Relaxed structures from a DFT study of interstitial O in a stack of amorphous Al2O3 between Pt(111) electrodes

They can include metastable forms and reference structures, such as a clean host or a free molecule. Learned potentials proposed many of the starting structures, and made any amorphous part.

A periodic cell (Al58O88Pt75), relaxed in r2SCAN:
221
Lattice="10.0476 0 0 0.3865 10.0402 0 0.6893 0.0438 27.5804" pbc="T T T"
Pt 5.796 3.08 0.018
Pt 8.665 3.846 0.003
Pt 1.259 4.495 0.031
Pt 6.602 5.805 0.043
Pt 1.998 7.189 0.036
Pt 10.158 9.217 0.009
Pt 7.841 1.139 0.07
Pt 0.476 1.807 0.086
Pt 3.09 2.503 0.09
Pt 4.651 7.842 0.138
Pt 6.52 0.029 2.234
Pt 8.149 5.39 2.224
Pt 8.882 8.072 2.24
Pt 9.304 0.687 2.348
Pt 4.658 2.044 2.344
Pt 7.382 2.719 2.282
Pt 10.093 3.374 2.345
Pt 5.409 4.69 2.26
Pt 0.786 6.053 2.338
Pt 6.185 7.383 2.29
Pt 1.961 1.361 2.411
Pt 2.72 4.022 2.409
Pt 3.467 6.691 2.369
Pt 1.554 8.729 2.356
Pt 4.222 9.414 2.363
Pt 6.947 4.232 4.509
Pt 9.654 4.933 4.542
Pt 7.698 6.929 4.482
Pt 8.472 9.613 4.494
Pt 0.784 0.264 4.642
Pt 6.178 1.573 4.565
Pt 8.93 2.248 4.558
Pt 4.245 3.587 4.633
Pt 2.291 5.643 4.601
Pt 4.996 6.28 4.553
Pt 10.391 7.64 4.57
Pt 5.775 8.966 4.555
Pt 3.462 0.936 4.68
Pt 1.58 2.93 4.745
Pt 3.063 8.316 4.656
Pt 7.756 1.179 6.746
Pt 8.513 3.813 6.747
Pt 6.516 5.821 6.708
Pt 9.228 6.521 6.742
Pt 7.328 8.544 6.747
Pt 5.746 3.138 6.838
Pt 3.808 5.191 6.819
Pt 10.044 9.238 6.811
Pt 4.999 0.511 6.888
Pt 1.148 4.561 6.881
Pt 1.861 7.225 6.898
Pt 4.644 7.886 6.851
Pt 0.455 1.873 6.957
Pt 2.651 9.861 7.022
Pt 3.115 2.442 7.172
Pt 6.588 0.154 8.974
Pt 8.058 5.43 8.956
Pt 6.182 7.412 9.04
Pt 8.912 8.177 8.971
Pt 9.25 0.877 9.093
Pt 7.266 2.814 9.068
Pt 5.366 4.766 9.057
Pt 3.467 6.846 9.102
Pt 9.934 3.52 9.202
Pt 2.643 4.225 9.203
Pt 0.71 6.21 9.159
Pt 4.255 9.518 9.171
Pt 1.572 8.986 9.331
Pt 4.531 2.165 9.481
Pt 1.836 1.648 9.583
O 6.995 0.092 10.873
O 6.69 7.208 11.065
Al 3.532 5.49 11.247
O 10.235 6.15 11.299
Al 9.277 4.641 11.367
O 1.229 8.9 11.39
O 1.73 1.608 11.64
O 4.967 2.17 11.572
Al 6.542 8.834 11.637
O 7.55 4.579 11.854
O 5.115 4.964 11.933
O 4.879 9.309 11.965
Al 6.453 3.141 12.125
O 3.02 6.989 12.124
Al 1.281 7.27 12.068
O 2.728 4.229 12.217
Al 6.562 6.058 12.409
O 7.793 2.024 12.536
O 10.022 3.569 12.505
Al 0.972 0.244 12.553
Al 4.149 0.933 12.693
Al 1.622 3.11 13.049
Al 4.038 8.142 13.106
O 7.532 8.911 13.075
Al 4.197 4.002 13.242
Al 7.284 0.588 13.434
O 9.83 9.726 13.362
O 3.042 9.932 13.412
O 5.472 7.076 13.466
O 8.058 6.394 13.591
Al 9.09 2.547 13.661
Al 8.95 7.994 13.673
O 5.769 3.374 13.814
O 0.712 7.37 13.764
O 5.574 0.833 13.897
O 3.374 2.293 13.861
O 0.746 1.669 13.975
O 3.904 5.162 14.5
O 1.49 4.021 14.751
O 3.494 7.764 14.826
O 8.155 1.277 14.906
O 8.778 3.779 14.859
Al 2.281 0.909 14.994
Al 8.001 5.342 15.006
Al 5.189 2.16 15.092
Al 1.78 7.911 15.109
Al 4.971 6.596 15.167
Al 9.836 10.049 15.207
O 8.826 8.525 15.378
O 1.501 9.594 15.436
O 6.403 5.443 15.733
Al 2.874 4.554 15.795
O 4.03 0.81 15.944
Al 10.217 4.142 15.997
O 9.296 5.743 16.15
O 5.932 8.058 16.069
O 4.084 3.312 16.424
O 6.386 2.713 16.468
Al 7.555 8.594 16.572
O 1.876 1.629 16.704
O 1.462 7.25 16.745
Al 7.967 1.929 16.831
O 4.091 5.862 16.756
Al 5.063 9.446 16.833
O 9.179 0.487 16.932
Al 5.533 4.406 16.895
O 1.614 4.519 17.101
O 9.519 2.945 17.23
Al 9.882 6.814 17.372
O 6.773 9.965 17.415
Al 3.413 1.99 17.5
Al 10.46 1.44 17.599
Al 3.023 6.953 17.602
O 3.792 8.543 17.727
O 8.589 7.96 17.869
O 4.317 0.641 18.511
O 5.832 4.821 18.633
O 7.648 1.904 18.703
Al 1.531 4.611 18.844
O 10.048 5.828 18.794
Al 6.167 0.918 19.022
O 2.95 2.876 18.997
O 2.621 6.038 19.055
O 10.444 1.18 19.335
Al 3.929 9.18 19.434
Al 8.142 8.394 19.529
Al 9.116 2.502 19.793
Al 5.802 6.238 19.834
O 7.481 6.787 19.895
O 2.217 8.651 19.932
Al 6.352 3.725 19.968
O 4.603 7.503 19.962
O 10.605 3.732 20.091
O 8.079 3.991 20.11
Al 8.904 5.556 20.101
O 5.439 2.256 20.159
O 7.038 9.677 20.207
Al 3.64 2.05 20.442
O 9.431 9.082 20.441
Al 0.942 9.828 20.475
Al 2.821 6.968 20.565
O 3.6 0.245 20.919
O 5.77 5.007 21.153
O 8.671 1.612 21.283
O 2.288 5.514 21.518
O 9.562 6.129 21.547
Al 7.771 0.08 21.646
Al 1.293 4.019 21.697
O 2.68 2.782 21.759
O 1.142 0.06 22.156
O 3.204 7.645 22.206
Al 3.173 9.391 22.261
O 10.045 3.438 22.795
Al 8.925 7.028 22.838
O 8.665 8.845 22.829
Al 8.535 2.389 22.898
Al 6.167 5.187 22.879
O 7.068 1.145 23.098
Al 2.919 6.047 23.13
O 7.144 6.7 23.165
O 7.436 3.937 23.333
Al 3.1 2.882 23.5
O 4.749 2.69 23.607
O 4.628 5.598 23.728
O 2.181 4.433 23.764
O 3.332 9.873 23.948
Al 1.101 0.521 23.966
O 9.39 1.192 24.034
O 9.87 6.644 24.226
Al 5.985 1.807 24.371
Al 10.787 3.574 24.412
Al 9.085 9.617 24.387
O 1.785 2.103 24.451
O 2.599 6.86 24.713
Al 6.908 7.401 24.811
O 10.791 9.131 24.816
Al 7.775 4.239 25.085
O 5.197 7.871 25.054
Al 0.981 7.394 25.258
Al 4.397 9.493 25.315
O 5.384 0.521 25.398
Al 4.203 6.367 25.366
O 7.968 8.681 25.381
O 9.449 3.903 25.455
O 7.117 5.803 25.543
O 6.793 2.874 25.566
Pt 5.752 0.503 27.548
Pt 4.534 5.211 27.494
Pt 10.114 6.593 27.517
Pt 8.137 8.572 27.517
Pt 3.431 9.91 27.537

A periodic cell (Al58O88Pt75), relaxed in r2SCAN:
221
Lattice="10.0476 0 0 0.3865 10.0402 0 0.6893 0.0438 27.5804" pbc="T T T"
Pt 5.807 3.085 0.018
Pt 8.676 3.851 0
Pt 1.269 4.5 0.032
Pt 6.613 5.809 0.041
Pt 2.008 7.195 0.038
Pt 10.168 9.221 0.008
Pt 7.85 1.142 0.069
Pt 0.487 1.812 0.084
Pt 3.1 2.508 0.09
Pt 4.663 7.847 0.139
Pt 6.533 0.033 2.235
Pt 8.161 5.393 2.221
Pt 8.894 8.075 2.238
Pt 9.316 0.69 2.346
Pt 4.67 2.047 2.345
Pt 7.393 2.723 2.281
Pt 10.104 3.376 2.343
Pt 5.421 4.694 2.26
Pt 0.797 6.056 2.338
Pt 6.197 7.387 2.29
Pt 1.974 1.365 2.41
Pt 2.731 4.026 2.409
Pt 3.479 6.694 2.37
Pt 1.566 8.732 2.357
Pt 4.235 9.417 2.366
Pt 6.959 4.234 4.51
Pt 9.665 4.933 4.54
Pt 7.711 6.931 4.48
Pt 8.485 9.615 4.494
Pt 0.797 0.266 4.641
Pt 6.191 1.574 4.568
Pt 8.941 2.248 4.557
Pt 4.258 3.59 4.633
Pt 2.303 5.645 4.601
Pt 5.009 6.283 4.553
Pt 10.404 7.64 4.569
Pt 5.788 8.968 4.557
Pt 3.475 0.938 4.682
Pt 1.591 2.933 4.742
Pt 3.076 8.318 4.658
Pt 7.768 1.179 6.748
Pt 8.526 3.813 6.746
Pt 6.529 5.822 6.708
Pt 9.241 6.519 6.741
Pt 7.341 8.544 6.748
Pt 5.759 3.138 6.839
Pt 3.822 5.192 6.818
Pt 10.056 9.237 6.809
Pt 5.012 0.511 6.893
Pt 1.161 4.56 6.879
Pt 1.874 7.225 6.9
Pt 4.657 7.887 6.851
Pt 0.467 1.872 6.952
Pt 2.663 9.861 7.023
Pt 3.125 2.442 7.166
Pt 6.602 0.151 8.979
Pt 8.07 5.427 8.956
Pt 6.197 7.41 9.041
Pt 8.925 8.175 8.971
Pt 9.263 0.872 9.09
Pt 7.279 2.811 9.071
Pt 5.38 4.764 9.057
Pt 3.481 6.841 9.103
Pt 9.946 3.514 9.199
Pt 2.656 4.22 9.199
Pt 0.723 6.204 9.159
Pt 4.266 9.514 9.174
Pt 1.583 8.978 9.329
Pt 4.545 2.161 9.477
Pt 1.848 1.642 9.581
O 6.999 0.084 10.879
O 6.689 7.206 11.07
Al 3.532 5.482 11.247
O 10.236 6.141 11.297
Al 9.273 4.635 11.364
O 1.234 8.892 11.386
O 1.747 1.596 11.64
O 4.962 2.166 11.57
Al 6.54 8.831 11.643
O 7.548 4.576 11.858
O 5.113 4.957 11.94
O 4.876 9.305 11.964
Al 6.44 3.146 12.127
O 3.022 6.983 12.122
Al 1.282 7.261 12.066
O 2.723 4.228 12.221
Al 6.559 6.057 12.413
O 7.777 2.022 12.537
O 10.02 3.555 12.495
Al 0.974 0.234 12.55
Al 4.133 0.932 12.687
Al 1.619 3.102 13.051
Al 4.036 8.138 13.108
O 7.525 8.913 13.089
Al 4.186 4.004 13.252
Al 7.258 0.592 13.438
O 9.839 9.709 13.358
O 3.04 9.924 13.413
O 5.468 7.071 13.473
O 8.051 6.394 13.591
Al 9.083 2.539 13.653
Al 8.952 7.992 13.671
O 5.757 3.37 13.819
O 0.711 7.356 13.759
O 5.554 0.833 13.898
O 3.359 2.289 13.861
O 0.735 1.66 13.971
O 3.89 5.159 14.511
O 8.767 3.775 14.845
O 1.48 4.013 14.755
O 3.49 7.757 14.827
O 8.146 1.261 14.903
Al 2.277 0.904 14.995
Al 7.983 5.334 15
Al 5.18 2.158 15.098
Al 1.775 7.905 15.102
Al 4.96 6.593 15.176
Al 9.841 10.047 15.201
O 8.841 8.51 15.383
O 1.503 9.586 15.432
O 6.389 5.44 15.736
Al 2.861 4.545 15.806
O 4.025 0.808 15.951
Al 10.198 4.135 15.989
O 9.278 5.737 16.142
O 5.926 8.059 16.089
O 4.075 3.304 16.426
O 6.38 2.712 16.469
Al 7.553 8.607 16.559
O 1.873 1.628 16.697
O 1.442 7.246 16.736
Al 7.95 1.898 16.834
O 4.074 5.856 16.767
O 9.191 0.484 16.926
Al 5.524 4.396 16.898
Al 5.067 9.454 16.855
O 1.591 4.517 17.106
O 9.502 2.943 17.224
Al 9.849 6.838 17.34
O 6.808 10.008 17.369
Al 3.418 1.962 17.498
Al 10.461 1.451 17.597
Al 3.003 6.957 17.597
O 3.774 8.537 17.723
O 8.568 7.973 17.868
O 4.36 0.579 18.496
O 5.819 4.807 18.637
O 7.649 1.902 18.706
Al 1.422 4.702 18.828
O 9.987 5.85 18.775
Al 6.175 0.91 19.019
O 2.987 2.781 19.007
O 2.567 6.063 19.054
O 10.433 1.187 19.334
Al 3.927 9.167 19.434
Al 8.141 8.391 19.533
Al 9.11 2.501 19.786
Al 5.782 6.224 19.832
O 7.455 6.79 19.888
O 2.212 8.66 19.939
Al 6.346 3.712 19.972
O 4.581 7.483 19.961
O 10.605 3.743 20.072
O 8.072 3.991 20.113
Al 8.861 5.57 20.102
O 5.454 2.232 20.172
O 7.039 9.67 20.203
O 9.43 9.085 20.441
Al 3.657 2.027 20.464
Al 0.939 9.838 20.475
Al 2.803 6.972 20.572
O 3.614 0.228 20.923
O 5.767 4.998 21.156
O 8.673 1.616 21.282
O 2.286 5.508 21.523
O 9.55 6.16 21.524
Al 7.772 0.084 21.644
Al 1.311 3.999 21.674
O 2.69 2.773 21.768
O 1.145 0.069 22.155
O 3.191 7.643 22.211
Al 3.171 9.389 22.262
O 10.058 3.444 22.783
Al 8.925 7.037 22.835
O 8.664 8.852 22.829
Al 8.542 2.395 22.895
Al 6.169 5.188 22.881
O 7.074 1.148 23.099
Al 2.917 6.045 23.136
O 7.146 6.703 23.163
O 7.445 3.942 23.332
Al 3.108 2.884 23.511
O 4.758 2.694 23.607
O 4.631 5.604 23.729
O 2.197 4.435 23.782
O 3.334 9.875 23.948
Al 1.104 0.525 23.966
O 9.394 1.201 24.032
O 9.881 6.643 24.212
Al 5.992 1.81 24.372
Al 0.747 3.58 24.404
Al 9.084 9.627 24.385
O 1.787 2.106 24.454
O 2.602 6.865 24.718
Al 6.911 7.405 24.809
O 10.79 9.135 24.812
Al 7.783 4.244 25.085
O 5.201 7.875 25.055
Al 0.981 7.397 25.252
Al 4.401 9.498 25.315
O 5.389 0.524 25.398
O 9.457 3.908 25.449
Al 4.207 6.371 25.368
O 7.973 8.683 25.379
O 7.124 5.808 25.541
O 6.801 2.879 25.565
Pt 5.761 0.508 27.549
Pt 4.544 5.217 27.496
Pt 10.125 6.598 27.513
Pt 8.146 8.575 27.516
Pt 3.44 9.915 27.539

A periodic cell (Al58O88Pt75), relaxed in r2SCAN:
221
Lattice="10.0476 0 0 0.3865 10.0402 0 0.6893 0.0438 27.5804" pbc="T T T"
Pt 5.811 3.056 0.029
Pt 8.67 3.821 0.016
Pt 1.269 4.47 0.035
Pt 10.173 9.193 0.021
Pt 7.859 1.11 0.083
Pt 0.49 1.778 0.092
Pt 3.103 2.478 0.099
Pt 6.618 5.788 0.052
Pt 2.019 7.175 0.052
Pt 4.668 7.828 0.158
Pt 8.186 5.367 2.236
Pt 6.565 0.009 2.256
Pt 7.42 2.697 2.296
Pt 5.447 4.674 2.27
Pt 0.822 6.032 2.348
Pt 6.228 7.37 2.297
Pt 8.924 8.058 2.254
Pt 9.342 0.67 2.369
Pt 2 1.351 2.429
Pt 4.696 2.021 2.356
Pt 10.135 3.348 2.354
Pt 2.768 4.016 2.393
Pt 3.504 6.683 2.381
Pt 1.593 8.717 2.376
Pt 4.259 9.401 2.393
Pt 7 4.217 4.525
Pt 7.759 6.913 4.488
Pt 8.533 9.603 4.525
Pt 6.237 1.552 4.586
Pt 8.986 2.236 4.588
Pt 4.299 3.57 4.622
Pt 9.695 4.932 4.557
Pt 2.339 5.63 4.604
Pt 5.052 6.271 4.554
Pt 10.44 7.625 4.584
Pt 5.833 8.951 4.574
Pt 0.846 0.258 4.667
Pt 3.53 0.913 4.712
Pt 1.621 2.925 4.735
Pt 3.112 8.303 4.68
Pt 6.588 5.826 6.713
Pt 7.827 1.147 6.802
Pt 5.838 3.12 6.839
Pt 8.574 3.8 6.761
Pt 3.875 5.172 6.805
Pt 9.294 6.549 6.805
Pt 7.394 8.54 6.759
Pt 10.111 9.224 6.845
Pt 1.201 4.537 6.865
Pt 1.933 7.208 6.908
Pt 4.713 7.87 6.861
Pt 5.103 0.488 6.965
Pt 0.5 1.823 7.018
Pt 2.738 9.845 7.043
Pt 3.175 2.441 7.077
Pt 5.455 4.752 9.033
Pt 8.119 5.378 8.962
Pt 8.959 8.057 9.034
Pt 7.346 2.768 9.114
Pt 3.55 6.788 9.112
Pt 6.24 7.412 9.053
Pt 6.536 0.111 9.159
Pt 9.367 0.877 9.207
Pt 10.043 3.481 9.177
Pt 2.746 4.159 9.184
Pt 0.812 6.118 9.165
Pt 4.28 9.465 9.227
Pt 1.624 8.89 9.317
Pt 4.657 2.132 9.399
Pt 1.978 1.558 9.531
O 8.562 9.648 10.249
O 6.699 7.215 11.094
Al 3.529 5.513 11.237
Al 9.324 4.564 11.296
O 10.236 6.087 11.349
O 1.273 8.877 11.407
O 4.965 2.175 11.527
O 2.106 1.464 11.689
O 7.606 4.517 11.88
O 4.707 9.365 11.911
O 5.131 5.019 11.963
Al 6.449 3.107 12.052
Al 1.243 7.242 12.079
Al 6.187 8.495 12.122
O 2.757 4.232 12.22
O 2.975 6.965 12.183
Al 6.635 5.97 12.328
O 10.074 3.438 12.409
Al 1.004 0.236 12.54
Al 3.886 1.034 12.514
O 7.759 1.956 12.453
O 7.605 9.079 12.872
Al 1.656 3.156 13.118
Al 3.824 8.234 13.141
Al 4.229 4.037 13.233
O 5.454 7.32 13.373
O 9.905 9.73 13.376
Al 7.142 0.671 13.473
O 2.968 9.891 13.517
Al 9.072 2.525 13.595
O 7.979 6.481 13.561
Al 8.944 8.077 13.601
O 5.776 3.338 13.768
O 0.658 7.366 13.782
O 5.45 0.796 13.873
O 3.365 2.341 13.884
O 0.768 1.689 13.98
O 3.95 5.202 14.488
O 8.795 3.833 14.741
O 1.488 4.106 14.727
O 3.418 7.741 14.849
O 8.13 1.325 14.854
Al 5.074 2.15 15.032
Al 7.986 5.377 14.955
Al 2.213 0.885 15.053
Al 1.7 7.915 15.144
Al 9.396 0.032 15.193
Al 4.943 6.658 15.162
O 8.703 8.595 15.299
O 1.427 9.592 15.527
O 6.38 5.483 15.684
Al 2.872 4.612 15.79
O 3.956 0.824 15.956
Al 10.194 4.164 15.96
O 5.877 8.093 16.043
O 9.26 5.759 16.125
O 6.336 2.728 16.418
O 4.041 3.336 16.413
Al 7.508 8.616 16.563
O 1.817 1.655 16.722
O 4.06 5.889 16.746
Al 7.907 1.966 16.823
O 1.415 7.241 16.77
Al 5.012 9.474 16.847
O 9.079 0.508 16.915
Al 5.519 4.416 16.855
O 1.585 4.521 17.087
O 9.466 2.958 17.156
Al 9.842 6.787 17.39
O 6.716 9.969 17.425
Al 3.363 2.024 17.501
Al 10.382 1.444 17.581
Al 2.985 6.962 17.618
O 3.753 8.555 17.726
O 8.554 7.963 17.839
O 4.263 0.669 18.51
O 5.82 4.826 18.601
O 7.594 1.945 18.694
Al 1.543 4.564 18.845
O 10.013 5.803 18.795
Al 6.127 0.931 19.03
O 2.907 2.92 18.998
O 2.595 6.026 19.056
O 10.391 1.181 19.315
Al 3.888 9.185 19.438
Al 8.113 8.399 19.514
Al 9.092 2.509 19.824
Al 5.776 6.24 19.823
Al 6.331 3.726 19.944
O 7.457 6.79 19.878
O 4.574 7.504 19.945
O 2.181 8.648 19.921
O 10.581 3.72 20.098
O 8.054 3.992 20.123
Al 8.877 5.556 20.108
O 5.398 2.268 20.151
O 7.012 9.685 20.198
Al 3.604 2.06 20.443
O 9.404 9.074 20.427
Al 0.91 9.828 20.475
Al 2.789 6.965 20.567
O 3.568 0.25 20.914
O 5.749 5.007 21.136
O 8.647 1.599 21.287
O 2.264 5.516 21.518
O 9.542 6.127 21.548
Al 7.736 0.075 21.659
Al 1.262 4.026 21.713
O 2.65 2.784 21.757
O 1.121 0.06 22.15
O 3.184 7.646 22.199
Al 3.153 9.392 22.269
O 10.011 3.428 22.797
Al 8.905 7.019 22.846
O 8.644 8.837 22.826
Al 8.503 2.378 22.909
Al 6.146 5.181 22.872
O 7.031 1.144 23.084
Al 2.901 6.045 23.133
O 7.126 6.69 23.166
O 7.408 3.929 23.333
Al 3.072 2.875 23.502
O 4.718 2.668 23.612
O 2.147 4.427 23.749
O 4.606 5.585 23.721
Al 1.078 0.513 23.971
O 9.36 1.173 24.032
O 3.315 9.871 23.952
O 9.863 6.633 24.221
Al 5.959 1.792 24.379
O 1.755 2.099 24.447
Al 10.759 3.568 24.415
Al 9.075 9.592 24.395
O 2.585 6.848 24.716
Al 6.89 7.388 24.82
O 10.782 9.113 24.802
O 5.179 7.858 25.04
Al 7.75 4.225 25.092
Al 0.966 7.378 25.268
Al 4.385 9.479 25.32
O 5.38 0.496 25.403
Al 4.19 6.355 25.374
O 7.962 8.658 25.385
O 9.425 3.888 25.459
O 7.107 5.793 25.549
O 6.777 2.855 25.566
Pt 4.549 5.196 27.497
Pt 10.136 6.569 27.526
Pt 8.153 8.546 27.53
Pt 3.445 9.891 27.55
Pt 5.766 0.482 27.565
